Relaxed surfaces of Ni3Pt4 (R3)

Miller indices refer to the conventional cell with roughly a = 7.1 Å, c = 6.6 Å. A slab's termination, or an adsorbate's site, needn't be the most stable one. Unless it was free, the lattice is the bulk crystal's, which may come from another functional.

A (0001) slab (12 Ni and 16 Pt atoms, net moment 15.1 μB), relaxed in RPBE with the first 14 atoms held:
28
Lattice="7.181 0 0 3.5916 6.2185 0 0 0 20.9894" pbc="T T F"
Pt 0 0 5.89
Pt 2.583 0.873 5.956
Pt 5.134 1.8 5.956
Ni 7.73 2.653 6.03
Pt 3.056 3.546 5.956
Ni 5.615 4.417 6.03
Ni 8.201 5.367 6.03
Pt 7.182 4.146 8.075
Ni 4.107 0.603 8.167
Pt 6.668 1.488 8.199
Ni 2.059 2.362 8.167
Ni 4.607 3.256 8.167
Pt 9.741 5.031 8.199
Pt 5.136 5.92 8.199
Pt 3.591 2.074 10.251
Ni 5.649 0.292 10.353
Ni 1.019 1.182 10.353
Pt 6.147 2.953 10.402
Pt 8.732 3.847 10.402
Ni 4.105 4.747 10.353
Pt 6.666 5.639 10.402
Pt 0.001 0.001 12.51
Ni 7.71 2.648 12.509
Ni 5.62 4.438 12.509
Ni 8.216 5.353 12.509
Pt 2.538 0.886 12.616
Pt 5.146 1.756 12.616
Pt 3.089 3.579 12.616

A (0001) slab with H added as an adsorbate (1 H, 12 Ni and 16 Pt atoms, net moment 13.6 μB), relaxed in RPBE with the first 14 atoms held:
29
Lattice="-3.5894 6.2185 0 -7.181 0 0 0 0 20.9894" pbc="T T F"
Pt 0 0 5.89
Pt -4.598 0.873 5.956
Pt -2.047 1.8 5.956
Ni -6.632 2.653 6.03
Pt -4.125 3.546 5.956
Ni -8.747 4.417 6.03
Ni -6.161 5.367 6.03
Pt -7.18 4.146 8.075
Ni -3.074 0.603 8.167
Pt -7.694 1.488 8.199
Ni -5.122 2.362 8.167
Ni -2.574 3.256 8.167
Pt -4.621 5.031 8.199
Pt -9.226 5.92 8.199
Pt -3.59 2.074 10.242
Ni -1.533 0.284 10.355
Ni -6.17 1.188 10.355
Pt -8.217 2.955 10.398
Pt -5.629 3.846 10.399
Ni -3.068 4.751 10.355
Pt -7.695 5.641 10.399
Pt -7.181 0.002 12.509
Pt -4.666 0.923 12.603
Pt -2.055 1.719 12.603
Ni -6.664 2.67 12.552
Pt -4.05 3.582 12.603
Ni -8.719 4.439 12.552
Ni -6.159 5.334 12.552
H -7.181 4.148 13.254

A (0001) slab with H added as an adsorbate (1 H, 12 Ni and 16 Pt atoms, net moment 13.9 μB), relaxed in RPBE with the first 14 atoms held:
29
Lattice="-3.5894 6.2185 0 -7.181 0 0 0 0 20.9894" pbc="T T F"
Pt -4.641 0.881 5.853
Pt -2.031 1.76 5.853
Pt -4.097 3.58 5.853
Pt -7.18 0.001 5.952
Ni -6.651 2.646 5.965
Ni -8.744 4.438 5.965
Ni -6.145 5.355 5.965
Ni -1.532 0.289 8.107
Ni -6.165 1.183 8.107
Pt -8.211 2.958 8.075
Pt -5.635 3.847 8.075
Ni -3.073 4.748 8.107
Pt -7.694 5.633 8.075
Pt -3.59 2.074 8.199
Ni -3.076 0.603 10.297
Pt -7.707 1.489 10.271
Ni -5.117 2.364 10.302
Ni -2.59 3.252 10.304
Pt -4.614 5.018 10.276
Pt -9.228 5.933 10.261
Pt -7.185 4.15 10.385
Ni -8.772 4.423 12.43
Pt -4.593 0.855 12.512
Pt -2.058 1.8 12.506
Ni -6.669 2.661 12.46
Ni -6.181 5.367 12.466
Pt -7.172 0.022 12.573
Pt -4.112 3.54 12.583
H -5.687 3.877 13.313

A (0001) slab with H added as an adsorbate (1 H, 12 Ni and 16 Pt atoms, net moment 13.7 μB), relaxed in RPBE with the first 14 atoms held:
29
Lattice="-3.5894 6.2185 0 -7.181 0 0 0 0 20.9894" pbc="T T F"
Pt -4.641 0.881 5.853
Pt -2.031 1.76 5.853
Pt -4.097 3.58 5.853
Pt -7.18 0.001 5.952
Ni -6.651 2.646 5.965
Ni -8.744 4.438 5.965
Ni -6.145 5.355 5.965
Ni -1.532 0.289 8.107
Ni -6.165 1.183 8.107
Pt -8.211 2.958 8.075
Pt -5.635 3.847 8.075
Ni -3.073 4.748 8.107
Pt -7.694 5.633 8.075
Pt -3.59 2.074 8.199
Ni -3.078 0.606 10.3
Pt -7.7 1.487 10.275
Ni -5.118 2.362 10.299
Ni -2.576 3.251 10.3
Pt -4.619 5.027 10.275
Pt -9.224 5.924 10.275
Pt -7.181 4.146 10.359
Pt -4.627 0.915 12.514
Pt -2.071 1.755 12.515
Ni -6.658 2.697 12.482
Pt -4.076 3.549 12.515
Ni -8.698 4.417 12.482
Ni -6.188 5.323 12.483
Pt -0.001 0 12.576
H -7.182 4.146 13.253

A (0001) slab (12 Ni and 16 Pt atoms, net moment 17.3 μB), relaxed in r2SCAN with the first 14 atoms held:
28
Lattice="7.0735 0 0 3.535 6.1274 0 0 0 20.9133" pbc="T T F"
Pt 2.534 0.871 5.939
Pt 5.05 1.76 5.939
Pt 3.023 3.495 5.939
Pt 10.607 6.127 5.904
Ni 7.595 2.645 5.996
Ni 5.564 4.351 5.995
Ni 8.056 5.257 5.995
Ni 4.034 0.592 8.133
Ni 2.032 2.335 8.133
Ni 4.541 3.198 8.133
Pt 7.071 4.084 8.054
Pt 6.533 1.459 8.166
Pt 9.613 4.93 8.165
Pt 5.068 5.864 8.165
Pt 3.535 2.041 10.199
Ni 5.558 0.275 10.307
Ni 0.994 1.172 10.307
Pt 6.047 2.917 10.335
Pt 8.594 3.78 10.335
Ni 4.053 4.677 10.307
Pt 6.573 5.554 10.336
Ni 7.59 2.614 12.439
Ni 5.54 4.37 12.439
Ni 8.084 5.268 12.439
Pt 10.607 6.126 12.421
Pt 2.496 0.862 12.52
Pt 5.076 1.731 12.52
Pt 3.033 3.532 12.52

A (0001) slab (12 Ni and 16 Pt atoms, net moment 17.3 μB), relaxed in r2SCAN with the first 14 atoms held:
28
Lattice="7.0735 0 0 3.535 6.1274 0 0 0 20.9133" pbc="T T F"
Pt 2.501 0.853 5.86
Pt 5.08 1.74 5.861
Ni 7.592 2.622 5.942
Pt 3.022 3.53 5.86
Ni 5.545 4.363 5.942
Ni 8.075 5.265 5.942
Pt 10.606 6.126 5.951
Ni 5.569 0.292 8.087
Ni 1.004 1.155 8.087
Pt 6.076 2.887 8.054
Pt 8.605 3.821 8.055
Ni 4.032 4.677 8.086
Pt 6.532 5.544 8.054
Pt 3.534 2.041 8.166
Pt 6.528 1.458 10.237
Pt 9.617 4.926 10.237
Pt 5.07 5.869 10.238
Ni 4.031 0.596 10.263
Ni 2.036 2.336 10.263
Ni 4.539 3.193 10.263
Pt 7.071 4.084 10.343
Ni 7.595 2.645 12.403
Ni 5.565 4.352 12.404
Ni 8.056 5.257 12.403
Pt 7.073 0 12.499
Pt 2.536 0.871 12.462
Pt 5.051 1.761 12.463
Pt 3.022 3.495 12.463

A (0001) slab with H added as an adsorbate (1 H, 12 Ni and 16 Pt atoms, net moment 16.6 μB), relaxed in r2SCAN with the first 14 atoms held:
29
Lattice="7.0735 0 0 3.535 6.1274 0 0 0 20.9133" pbc="T T F"
Pt 2.534 0.871 5.939
Pt 5.05 1.76 5.939
Pt 3.023 3.495 5.939
Pt 10.607 6.127 5.904
Ni 7.595 2.645 5.996
Ni 5.564 4.351 5.995
Ni 8.056 5.257 5.995
Ni 4.034 0.592 8.133
Ni 2.032 2.335 8.133
Ni 4.541 3.198 8.133
Pt 7.071 4.084 8.054
Pt 6.533 1.459 8.166
Pt 9.613 4.93 8.165
Pt 5.068 5.864 8.165
Pt 3.525 2.046 10.211
Ni 5.526 0.296 10.282
Ni 0.989 1.182 10.316
Pt 6.027 2.908 10.341
Pt 8.576 3.787 10.335
Ni 4.037 4.684 10.313
Pt 6.554 5.556 10.34
Pt 7.032 0.003 12.395
Ni 7.551 2.65 12.448
Ni 5.508 4.381 12.426
Ni 8.056 5.293 12.437
Pt 2.45 0.883 12.515
Pt 2.979 3.541 12.525
Pt 5.048 1.774 12.621
H 5.033 1.614 14.17

A (0001) slab with H added as an adsorbate (1 H, 12 Ni and 16 Pt atoms, net moment 16.3 μB), relaxed in r2SCAN with the first 14 atoms held:
29
Lattice="7.0735 0 0 3.535 6.1274 0 0 0 20.9133" pbc="T T F"
Pt 2.501 0.853 5.86
Pt 5.08 1.74 5.861
Ni 7.592 2.622 5.942
Pt 3.022 3.53 5.86
Ni 5.545 4.363 5.942
Ni 8.075 5.265 5.942
Pt 10.606 6.126 5.951
Ni 5.569 0.292 8.087
Ni 1.004 1.155 8.087
Pt 6.076 2.887 8.054
Pt 8.605 3.821 8.055
Ni 4.032 4.677 8.086
Pt 6.532 5.544 8.054
Pt 3.534 2.041 8.166
Pt 6.524 1.466 10.247
Pt 9.614 4.925 10.242
Pt 5.058 5.866 10.227
Ni 4.02 0.597 10.259
Ni 2.037 2.342 10.267
Ni 4.526 3.188 10.266
Pt 7.075 4.093 10.349
Pt 5.022 1.779 12.443
Ni 7.53 2.655 12.417
Ni 5.521 4.369 12.397
Ni 8.007 5.288 12.424
Pt 7.06 0.023 12.494
Pt 2.516 0.865 12.459
Pt 3.014 3.494 12.544
H 8.535 3.836 13.277

A (0001) slab with H added as an adsorbate (1 H, 12 Ni and 16 Pt atoms, net moment 16.5 μB), relaxed in r2SCAN with the first 14 atoms held:
29
Lattice="7.0735 0 0 3.535 6.1274 0 0 0 20.9133" pbc="T T F"
Pt 2.534 0.871 5.939
Pt 5.05 1.76 5.939
Pt 3.023 3.495 5.939
Pt 10.607 6.127 5.904
Ni 7.595 2.645 5.996
Ni 5.564 4.351 5.995
Ni 8.056 5.257 5.995
Ni 4.034 0.592 8.133
Ni 2.032 2.335 8.133
Ni 4.541 3.198 8.133
Pt 7.071 4.084 8.054
Pt 6.533 1.459 8.166
Pt 9.613 4.93 8.165
Pt 5.068 5.864 8.165
Pt 3.538 2.053 10.201
Ni 5.558 0.274 10.307
Ni 1.003 1.175 10.293
Pt 6.056 2.923 10.335
Ni 4.054 4.671 10.293
Pt 6.567 5.569 10.332
Pt 8.598 3.789 10.351
Ni 7.582 2.615 12.424
Ni 5.548 4.362 12.432
Ni 8.082 5.264 12.441
Pt 3.541 6.123 12.397
Pt 5.099 1.723 12.514
Pt 2.523 0.824 12.558
Pt 3.05 3.556 12.574
H 2.137 2.286 13.478

A (0001) slab with S added as an adsorbate (12 Ni, 16 Pt and 1 S atoms, net moment 16.1 μB), relaxed in r2SCAN with the first 14 atoms held:
29
Lattice="7.0735 0 0 3.535 6.1274 0 0 0 20.9133" pbc="T T F"
Pt 2.534 0.871 5.939
Pt 5.05 1.76 5.939
Pt 3.023 3.495 5.939
Pt 10.607 6.127 5.904
Ni 7.595 2.645 5.996
Ni 5.564 4.351 5.995
Ni 8.056 5.257 5.995
Ni 4.034 0.592 8.133
Ni 2.032 2.335 8.133
Ni 4.541 3.198 8.133
Pt 7.071 4.084 8.054
Pt 6.533 1.459 8.166
Pt 9.613 4.93 8.165
Pt 5.068 5.864 8.165
Pt 3.563 2.036 10.21
Ni 5.572 0.283 10.31
Ni 1.021 1.152 10.323
Pt 8.609 3.804 10.34
Ni 4.055 4.66 10.272
Pt 6.549 5.578 10.337
Pt 6.085 2.896 10.386
Ni 7.616 2.575 12.41
Pt 3.566 6.068 12.404
Pt 3.031 3.504 12.522
Ni 5.553 4.31 12.467
Ni 8.093 5.145 12.491
Pt 2.471 0.813 12.634
Pt 5.17 1.772 12.614
S 4.153 0.379 14.1

A (0001) slab with S added as an adsorbate (12 Ni, 16 Pt and 1 S atoms, net moment 15.4 μB), relaxed in r2SCAN with the first 14 atoms held:
29
Lattice="7.0735 0 0 3.535 6.1274 0 0 0 20.9133" pbc="T T F"
Pt 2.534 0.871 5.939
Pt 5.05 1.76 5.939
Pt 3.023 3.495 5.939
Pt 10.607 6.127 5.904
Ni 7.595 2.645 5.996
Ni 5.564 4.351 5.995
Ni 8.056 5.257 5.995
Ni 4.034 0.592 8.133
Ni 2.032 2.335 8.133
Ni 4.541 3.198 8.133
Pt 7.071 4.084 8.054
Pt 6.533 1.459 8.166
Pt 9.613 4.93 8.165
Pt 5.068 5.864 8.165
Pt 3.535 2.041 10.168
Ni 5.57 0.265 10.313
Ni 0.981 1.167 10.312
Pt 6.033 2.928 10.333
Pt 8.592 3.763 10.332
Ni 4.056 4.691 10.312
Pt 6.589 5.561 10.333
Pt 3.534 6.125 12.402
Pt 2.48 0.907 12.51
Pt 5.046 1.693 12.51
Ni 7.594 2.578 12.497
Pt 3.082 3.522 12.51
Ni 5.509 4.384 12.498
Ni 8.113 5.287 12.497
S 7.073 4.082 13.902

A (0001) slab with S added as an adsorbate (12 Ni, 16 Pt and 1 S atoms, net moment 16 μB), relaxed in r2SCAN with the first 14 atoms held:
29
Lattice="7.0735 0 0 3.535 6.1274 0 0 0 20.9133" pbc="T T F"
Pt 2.501 0.853 5.86
Pt 5.08 1.74 5.861
Ni 7.592 2.622 5.942
Pt 3.022 3.53 5.86
Ni 5.545 4.363 5.942
Ni 8.075 5.265 5.942
Pt 10.606 6.126 5.951
Ni 5.569 0.292 8.087
Ni 1.004 1.155 8.087
Pt 6.076 2.887 8.054
Pt 8.605 3.821 8.055
Ni 4.032 4.677 8.086
Pt 6.532 5.544 8.054
Pt 3.534 2.041 8.166
Pt 6.563 1.423 10.205
Ni 4.049 0.586 10.27
Ni 2.057 2.295 10.276
Ni 4.558 3.184 10.272
Pt 7.059 4.057 10.318
Pt 9.6 4.914 10.257
Pt 5.089 5.848 10.259
Pt 5.103 1.734 12.449
Ni 7.634 2.541 12.374
Pt 3.053 3.423 12.401
Ni 5.575 4.239 12.442
Ni 8.161 5.134 12.433
Pt 3.524 6.075 12.5
Pt 2.547 0.852 12.582
S 6.683 5.254 13.95
